Relaxed surfaces of ReAu5Sb6Bi6 (P-3)

Miller indices refer to the conventional cell with roughly a = 9.6 Å, c = 11.9 Å. A slab's termination, or an adsorbate's site, needn't be the most stable one. Unless it was free, the lattice is the bulk crystal's, which may come from another functional.

A (10-11) slab with CO2H added as an adsorbate (20 Au, 24 Bi, 1 C, 1 H, 2 O, 4 Re and 24 Sb atoms), relaxed in r2SCAN with the first 54 atoms held:
76
Lattice="9.5634 0 0 4.7817 14.5757 0 0 0 26.6053" pbc="T T F"
Bi 11.37 10.397 6.003
Sb 1.79 0.842 6.148
Bi 6.451 5.638 6.175
Sb 9.93 7.038 6.242
Sb 5.194 11.84 6.317
Sb 5.202 2.171 6.506
Au 2.741 3.214 7.149
Au 2.798 8.01 7.122
Au 12.348 12.868 7.094
Au 7.553 13.04 7.103
Au 7.614 3.271 7.166
Au 7.532 8.025 7.207
Sb 9.936 4.502 7.68
Sb 3.94 5.586 7.729
Sb 5.124 9.291 7.728
Bi 8.815 10.475 7.721
Sb 9.954 14.104 7.738
Bi 8.832 0.734 7.751
Sb 5.947 2.779 9.487
Sb 7.177 6.338 9.528
Bi 11.823 11.227 9.493
Bi 2.274 1.554 9.565
Bi 10.732 7.685 9.626
Bi 5.87 12.523 9.604
Re 9.563 0.285 10.397
Au 4.83 0.382 10.358
Au 4.782 5.164 10.383
Au 9.563 5.164 10.383
Au 4.733 9.945 10.409
Re 9.563 10.042 10.37
Bi 8.395 2.642 11.141
Sb 2.387 3.989 11.239
Bi 7.289 8.773 11.202
Bi 8.475 12.38 11.163
Sb 3.616 7.548 11.28
Bi 12.085 13.676 11.274
Bi 1.172 0.171 12.825
Sb 6.011 5.136 12.901
Bi 10.669 9.923 12.867
Sb 4.782 1.437 12.957
Sb 9.563 6.273 12.973
Sb 4.782 11.141 12.966
Au 2.386 2.691 13.703
Au 7.128 2.739 13.772
Au 7.173 7.517 13.791
Au 11.954 7.517 13.791
Au 7.217 12.294 13.81
Au 11.959 12.342 13.879
Sb 9.563 3.892 14.617
Sb 4.782 8.761 14.61
Sb 9.563 13.596 14.625
Bi 3.676 5.11 14.715
Sb 8.334 9.897 14.682
Bi 8.392 0.286 14.757
Sb 11.1 7.835 16.434
Bi 2.511 1.667 16.521
Bi 6.17 2.912 16.509
Bi 7.371 6.46 16.562
Sb 12.346 11.625 16.588
Bi 6.378 12.778 16.65
Au 10.019 5.422 16.94
Re 9.664 0.431 17.026
Au 5.091 10.268 16.962
Au 10.041 10.321 16.998
Au 5.194 0.319 17.05
Re 5.018 5.316 17.23
Sb 7.549 9.302 17.5
Bi 8.973 2.891 17.862
Bi 4.109 7.74 17.871
Sb 9.011 12.603 18.087
Bi 2.726 4.26 18.257
Bi 12.406 13.962 18.461
C 5.826 4.607 19.011
O 6.316 3.497 19.271
O 5.778 5.505 20.051
H 6.167 5.042 20.812

A (10-11) slab with CO2H added as an adsorbate (20 Au, 24 Bi, 1 C, 1 H, 2 O, 4 Re and 24 Sb atoms), relaxed in r2SCAN with the first 54 atoms held:
76
Lattice="9.5634 0 0 4.7817 14.5757 0 0 0 26.6053" pbc="T T F"
Bi 11.37 10.397 6.003
Sb 1.79 0.842 6.148
Bi 6.451 5.638 6.175
Sb 9.93 7.038 6.242
Sb 5.194 11.84 6.317
Sb 5.202 2.171 6.506
Au 2.741 3.214 7.149
Au 2.798 8.01 7.122
Au 12.348 12.868 7.094
Au 7.553 13.04 7.103
Au 7.614 3.271 7.166
Au 7.532 8.025 7.207
Sb 9.936 4.502 7.68
Sb 3.94 5.586 7.729
Sb 5.124 9.291 7.728
Bi 8.815 10.475 7.721
Sb 9.954 14.104 7.738
Bi 8.832 0.734 7.751
Sb 5.947 2.779 9.487
Sb 7.177 6.338 9.528
Bi 11.823 11.227 9.493
Bi 2.274 1.554 9.565
Bi 10.732 7.685 9.626
Bi 5.87 12.523 9.604
Re 9.563 0.285 10.397
Au 4.83 0.382 10.358
Au 4.782 5.164 10.383
Au 9.563 5.164 10.383
Au 4.733 9.945 10.409
Re 9.563 10.042 10.37
Bi 8.395 2.642 11.141
Sb 2.387 3.989 11.239
Bi 7.289 8.773 11.202
Bi 8.475 12.38 11.163
Sb 3.616 7.548 11.28
Bi 12.085 13.676 11.274
Bi 1.172 0.171 12.825
Sb 6.011 5.136 12.901
Bi 10.669 9.923 12.867
Sb 4.782 1.437 12.957
Sb 9.563 6.273 12.973
Sb 4.782 11.141 12.966
Au 2.386 2.691 13.703
Au 7.128 2.739 13.772
Au 7.173 7.517 13.791
Au 11.954 7.517 13.791
Au 7.217 12.294 13.81
Au 11.959 12.342 13.879
Sb 9.563 3.892 14.617
Sb 4.782 8.761 14.61
Sb 9.563 13.596 14.625
Bi 3.676 5.11 14.715
Sb 8.334 9.897 14.682
Bi 8.392 0.286 14.757
Bi 7.377 6.411 16.41
Sb 11.025 7.782 16.389
Bi 2.492 1.631 16.499
Bi 6.186 2.869 16.501
Sb 12.323 11.588 16.576
Bi 6.348 12.764 16.683
Re 9.644 0.436 17.036
Au 10.022 5.334 16.961
Au 5.077 10.234 16.957
Au 10.016 10.286 17.007
Au 5.162 0.302 17.066
Re 5.1 5.251 17.464
Sb 7.526 9.233 17.501
Bi 4.014 7.686 17.802
Bi 8.935 2.847 17.986
Sb 8.995 12.576 18.093
Bi 2.712 4.162 18.261
Bi 12.389 13.915 18.444
C 6.084 5.459 19.167
O 5.932 4.246 19.419
H 6.793 7.13 19.634
O 6.744 6.238 20.011

A (10-11) slab with CO2H added as an adsorbate (20 Au, 24 Bi, 1 C, 1 H, 2 O, 4 Re and 24 Sb atoms), relaxed in r2SCAN with the first 54 atoms held:
76
Lattice="9.5634 0 0 4.7817 14.5757 0 0 0 26.6053" pbc="T T F"
Bi 11.37 10.397 6.003
Sb 1.79 0.842 6.148
Bi 6.451 5.638 6.175
Sb 9.93 7.038 6.242
Sb 5.194 11.84 6.317
Sb 5.202 2.171 6.506
Au 2.741 3.214 7.149
Au 2.798 8.01 7.122
Au 12.348 12.868 7.094
Au 7.553 13.04 7.103
Au 7.614 3.271 7.166
Au 7.532 8.025 7.207
Sb 9.936 4.502 7.68
Sb 3.94 5.586 7.729
Sb 5.124 9.291 7.728
Bi 8.815 10.475 7.721
Sb 9.954 14.104 7.738
Bi 8.832 0.734 7.751
Sb 5.947 2.779 9.487
Sb 7.177 6.338 9.528
Bi 11.823 11.227 9.493
Bi 2.274 1.554 9.565
Bi 10.732 7.685 9.626
Bi 5.87 12.523 9.604
Re 9.563 0.285 10.397
Au 4.83 0.382 10.358
Au 4.782 5.164 10.383
Au 9.563 5.164 10.383
Au 4.733 9.945 10.409
Re 9.563 10.042 10.37
Bi 8.395 2.642 11.141
Sb 2.387 3.989 11.239
Bi 7.289 8.773 11.202
Bi 8.475 12.38 11.163
Sb 3.616 7.548 11.28
Bi 12.085 13.676 11.274
Bi 1.172 0.171 12.825
Sb 6.011 5.136 12.901
Bi 10.669 9.923 12.867
Sb 4.782 1.437 12.957
Sb 9.563 6.273 12.973
Sb 4.782 11.141 12.966
Au 2.386 2.691 13.703
Au 7.128 2.739 13.772
Au 7.173 7.517 13.791
Au 11.954 7.517 13.791
Au 7.217 12.294 13.81
Au 11.959 12.342 13.879
Sb 9.563 3.892 14.617
Sb 4.782 8.761 14.61
Sb 9.563 13.596 14.625
Bi 3.676 5.11 14.715
Sb 8.334 9.897 14.682
Bi 8.392 0.286 14.757
Re 1.102 1.434 15.863
Bi 6.644 3.038 16.537
Sb 11.139 7.904 16.469
Sb 12.454 11.582 16.462
Bi 6.575 13.345 16.506
Bi 6.977 6.401 16.573
Au 5.342 10.584 16.708
Au 9.703 5.588 16.823
Bi 3.407 2.423 16.912
Au 5.579 0.471 16.977
Au 10.1 10.415 17.057
Re 4.679 4.938 17.259
Sb 7.586 9.368 17.457
Bi 12.97 14.214 17.781
Bi 9.544 2.83 17.9
Bi 4.115 7.653 18.006
Sb 9.203 12.832 17.978
Bi 2.242 5.395 18.676
O 5.128 4.146 19.193
O 3.772 2.345 19.393
C 4.653 3.13 19.797
H 5.093 2.95 20.79

A (10-11) slab (20 Au, 24 Bi, 4 Re and 24 Sb atoms), relaxed in r2SCAN with the first 54 atoms held:
72
Lattice="9.5634 0 0 4.7817 14.5757 0 0 0 26.6053" pbc="T T F"
Bi 11.37 10.397 6.003
Sb 1.79 0.842 6.148
Bi 6.451 5.638 6.175
Sb 9.93 7.038 6.242
Sb 5.194 11.84 6.317
Sb 5.202 2.171 6.506
Au 2.741 3.214 7.149
Au 2.798 8.01 7.122
Au 12.348 12.868 7.094
Au 7.553 13.04 7.103
Au 7.614 3.271 7.166
Au 7.532 8.025 7.207
Sb 9.936 4.502 7.68
Sb 3.94 5.586 7.729
Sb 5.124 9.291 7.728
Bi 8.815 10.475 7.721
Sb 9.954 14.104 7.738
Bi 8.832 0.734 7.751
Sb 5.947 2.779 9.487
Sb 7.177 6.338 9.528
Bi 11.823 11.227 9.493
Bi 2.274 1.554 9.565
Bi 10.732 7.685 9.626
Bi 5.87 12.523 9.604
Re 9.563 0.285 10.397
Au 4.83 0.382 10.358
Au 4.782 5.164 10.383
Au 9.563 5.164 10.383
Au 4.733 9.945 10.409
Re 9.563 10.042 10.37
Bi 8.395 2.642 11.141
Sb 2.387 3.989 11.239
Bi 7.289 8.773 11.202
Bi 8.475 12.38 11.163
Sb 3.616 7.548 11.28
Bi 12.085 13.676 11.274
Bi 1.172 0.171 12.825
Sb 6.011 5.136 12.901
Bi 10.669 9.923 12.867
Sb 4.782 1.437 12.957
Sb 9.563 6.273 12.973
Sb 4.782 11.141 12.966
Au 2.386 2.691 13.703
Au 7.128 2.739 13.772
Au 7.173 7.517 13.791
Au 11.954 7.517 13.791
Au 7.217 12.294 13.81
Au 11.959 12.342 13.879
Sb 9.563 3.892 14.617
Sb 4.782 8.761 14.61
Sb 9.563 13.596 14.625
Bi 3.676 5.11 14.715
Sb 8.334 9.897 14.682
Bi 8.392 0.286 14.757
Re 1.211 1.284 15.768
Sb 12.425 11.493 16.445
Sb 11.178 7.821 16.492
Bi 6.578 13.217 16.522
Bi 6.649 2.943 16.638
Bi 7.048 6.317 16.599
Au 5.298 10.459 16.767
Bi 3.455 2.355 16.883
Au 9.841 5.472 16.92
Au 5.555 0.363 17.049
Au 10.09 10.314 17.044
Re 4.704 4.862 17.138
Sb 7.582 9.275 17.462
Bi 9.656 2.687 17.815
Bi 12.94 14.085 17.772
Sb 9.186 12.713 18.03
Bi 4.116 7.507 18.083
Bi 2.461 5.081 18.786

A (10-11) slab (20 Au, 24 Bi, 4 Re and 24 Sb atoms), relaxed in HSE06+D4 with the first 54 atoms held:
72
Lattice="9.5634 0 0 4.7817 14.5757 0 0 0 26.6053" pbc="T T F"
Bi 11.37 10.397 6.003
Sb 1.79 0.842 6.148
Bi 6.451 5.638 6.175
Sb 9.93 7.038 6.242
Sb 5.194 11.84 6.317
Sb 5.202 2.171 6.506
Au 2.741 3.214 7.149
Au 2.798 8.01 7.122
Au 12.348 12.868 7.094
Au 7.553 13.04 7.103
Au 7.614 3.271 7.166
Au 7.532 8.025 7.207
Sb 9.936 4.502 7.68
Sb 3.94 5.586 7.729
Sb 5.124 9.291 7.728
Bi 8.815 10.475 7.721
Sb 9.954 14.104 7.738
Bi 8.832 0.734 7.751
Sb 5.947 2.779 9.487
Sb 7.177 6.338 9.528
Bi 11.823 11.227 9.493
Bi 2.274 1.554 9.565
Bi 10.732 7.685 9.626
Bi 5.87 12.523 9.604
Re 9.563 0.285 10.397
Au 4.83 0.382 10.358
Au 4.782 5.164 10.383
Au 9.563 5.164 10.383
Au 4.733 9.945 10.409
Re 9.563 10.042 10.37
Bi 8.395 2.642 11.141
Sb 2.387 3.989 11.239
Bi 7.289 8.773 11.202
Bi 8.475 12.38 11.163
Sb 3.616 7.548 11.28
Bi 12.085 13.676 11.274
Bi 1.172 0.171 12.825
Sb 6.011 5.136 12.901
Bi 10.669 9.923 12.867
Sb 4.782 1.437 12.957
Sb 9.563 6.273 12.973
Sb 4.782 11.141 12.966
Au 2.386 2.691 13.703
Au 7.128 2.739 13.772
Au 7.173 7.517 13.791
Au 11.954 7.517 13.791
Au 7.217 12.294 13.81
Au 11.959 12.342 13.879
Sb 9.563 3.892 14.617
Sb 4.782 8.761 14.61
Sb 9.563 13.596 14.625
Bi 3.676 5.11 14.715
Sb 8.334 9.897 14.682
Bi 8.392 0.286 14.757
Bi 2.729 1.773 16.44
Sb 11.284 7.902 16.426
Bi 7.56 6.524 16.512
Sb 12.479 11.648 16.492
Bi 6.291 3.082 16.55
Bi 6.499 12.841 16.554
Re 0.346 0.545 16.844
Re 5.117 5.45 16.837
Au 10.206 5.502 16.943
Au 5.255 10.346 16.855
Au 10.192 10.349 16.921
Au 5.394 0.473 16.955
Sb 7.702 9.363 17.452
Bi 9.142 2.956 17.691
Bi 4.287 7.818 17.814
Sb 9.204 12.702 17.851
Bi 3.024 4.38 18.143
Bi 12.671 14.058 18.246

A (10-11) slab with CO2H added as an adsorbate (20 Au, 24 Bi, 1 C, 1 H, 2 O, 4 Re and 24 Sb atoms), relaxed in HSE06+D4 with the first 54 atoms held:
76
Lattice="9.5634 0 0 4.7817 14.5757 0 0 0 26.6053" pbc="T T F"
Bi 11.37 10.397 6.003
Sb 1.79 0.842 6.148
Bi 6.451 5.638 6.175
Sb 9.93 7.038 6.242
Sb 5.194 11.84 6.317
Sb 5.202 2.171 6.506
Au 2.741 3.214 7.149
Au 2.798 8.01 7.122
Au 12.348 12.868 7.094
Au 7.553 13.04 7.103
Au 7.614 3.271 7.166
Au 7.532 8.025 7.207
Sb 9.936 4.502 7.68
Sb 3.94 5.586 7.729
Sb 5.124 9.291 7.728
Bi 8.815 10.475 7.721
Sb 9.954 14.104 7.738
Bi 8.832 0.734 7.751
Sb 5.947 2.779 9.487
Sb 7.177 6.338 9.528
Bi 11.823 11.227 9.493
Bi 2.274 1.554 9.565
Bi 10.732 7.685 9.626
Bi 5.87 12.523 9.604
Re 9.563 0.285 10.397
Au 4.83 0.382 10.358
Au 4.782 5.164 10.383
Au 9.563 5.164 10.383
Au 4.733 9.945 10.409
Re 9.563 10.042 10.37
Bi 8.395 2.642 11.141
Sb 2.387 3.989 11.239
Bi 7.289 8.773 11.202
Bi 8.475 12.38 11.163
Sb 3.616 7.548 11.28
Bi 12.085 13.676 11.274
Bi 1.172 0.171 12.825
Sb 6.011 5.136 12.901
Bi 10.669 9.923 12.867
Sb 4.782 1.437 12.957
Sb 9.563 6.273 12.973
Sb 4.782 11.141 12.966
Au 2.386 2.691 13.703
Au 7.128 2.739 13.772
Au 7.173 7.517 13.791
Au 11.954 7.517 13.791
Au 7.217 12.294 13.81
Au 11.959 12.342 13.879
Sb 9.563 3.892 14.617
Sb 4.782 8.761 14.61
Sb 9.563 13.596 14.625
Bi 3.676 5.11 14.715
Sb 8.334 9.897 14.682
Bi 8.392 0.286 14.757
Sb 11.283 7.983 16.402
Bi 2.733 1.86 16.451
Bi 6.315 3.146 16.466
Bi 7.6 6.649 16.54
Sb 12.492 11.718 16.502
Bi 6.489 12.909 16.535
Re 0.343 0.614 16.83
Au 5.263 10.414 16.841
Au 5.401 0.562 16.911
Re 5.222 5.568 16.937
Au 10.176 5.593 16.854
Au 10.197 10.43 16.901
Sb 7.709 9.473 17.479
Bi 9.125 3.03 17.665
Bi 4.283 7.925 17.811
Sb 9.208 12.795 17.802
Bi 2.905 4.521 18.071
Bi 12.667 14.156 18.24
C 5.816 4.888 18.808
O 6.168 3.756 19.144
O 5.835 5.833 19.794
H 6.162 5.382 20.587

A (10-11) slab with CO2H added as an adsorbate (20 Au, 24 Bi, 1 C, 1 H, 2 O, 4 Re and 24 Sb atoms), relaxed in HSE06+D4 with the first 54 atoms held:
76
Lattice="9.5634 0 0 4.7817 14.5757 0 0 0 26.6053" pbc="T T F"
Bi 11.37 10.397 6.003
Sb 1.79 0.842 6.148
Bi 6.451 5.638 6.175
Sb 9.93 7.038 6.242
Sb 5.194 11.84 6.317
Sb 5.202 2.171 6.506
Au 2.741 3.214 7.149
Au 2.798 8.01 7.122
Au 12.348 12.868 7.094
Au 7.553 13.04 7.103
Au 7.614 3.271 7.166
Au 7.532 8.025 7.207
Sb 9.936 4.502 7.68
Sb 3.94 5.586 7.729
Sb 5.124 9.291 7.728
Bi 8.815 10.475 7.721
Sb 9.954 14.104 7.738
Bi 8.832 0.734 7.751
Sb 5.947 2.779 9.487
Sb 7.177 6.338 9.528
Bi 11.823 11.227 9.493
Bi 2.274 1.554 9.565
Bi 10.732 7.685 9.626
Bi 5.87 12.523 9.604
Re 9.563 0.285 10.397
Au 4.83 0.382 10.358
Au 4.782 5.164 10.383
Au 9.563 5.164 10.383
Au 4.733 9.945 10.409
Re 9.563 10.042 10.37
Bi 8.395 2.642 11.141
Sb 2.387 3.989 11.239
Bi 7.289 8.773 11.202
Bi 8.475 12.38 11.163
Sb 3.616 7.548 11.28
Bi 12.085 13.676 11.274
Bi 1.172 0.171 12.825
Sb 6.011 5.136 12.901
Bi 10.669 9.923 12.867
Sb 4.782 1.437 12.957
Sb 9.563 6.273 12.973
Sb 4.782 11.141 12.966
Au 2.386 2.691 13.703
Au 7.128 2.739 13.772
Au 7.173 7.517 13.791
Au 11.954 7.517 13.791
Au 7.217 12.294 13.81
Au 11.959 12.342 13.879
Sb 9.563 3.892 14.617
Sb 4.782 8.761 14.61
Sb 9.563 13.596 14.625
Bi 3.676 5.11 14.715
Sb 8.334 9.897 14.682
Bi 8.392 0.286 14.757
Re 1.057 1.47 15.821
Sb 11.178 7.971 16.403
Sb 12.558 11.677 16.421
Bi 6.593 13.439 16.435
Bi 6.702 3.18 16.499
Bi 6.97 6.465 16.53
Au 5.465 10.721 16.558
Au 9.688 5.716 16.658
Bi 3.44 2.436 16.769
Au 5.717 0.636 16.874
Au 10.184 10.467 16.94
Re 4.697 4.989 17.206
Sb 7.632 9.424 17.406
Sb 9.31 12.938 17.651
Bi 13.115 14.364 17.748
Bi 9.596 2.931 17.823
Bi 4.199 7.71 17.842
Bi 2.25 5.486 18.486
O 5.062 4.122 19.103
O 3.685 2.349 19.232
C 4.549 3.12 19.68
H 4.923 2.944 20.699
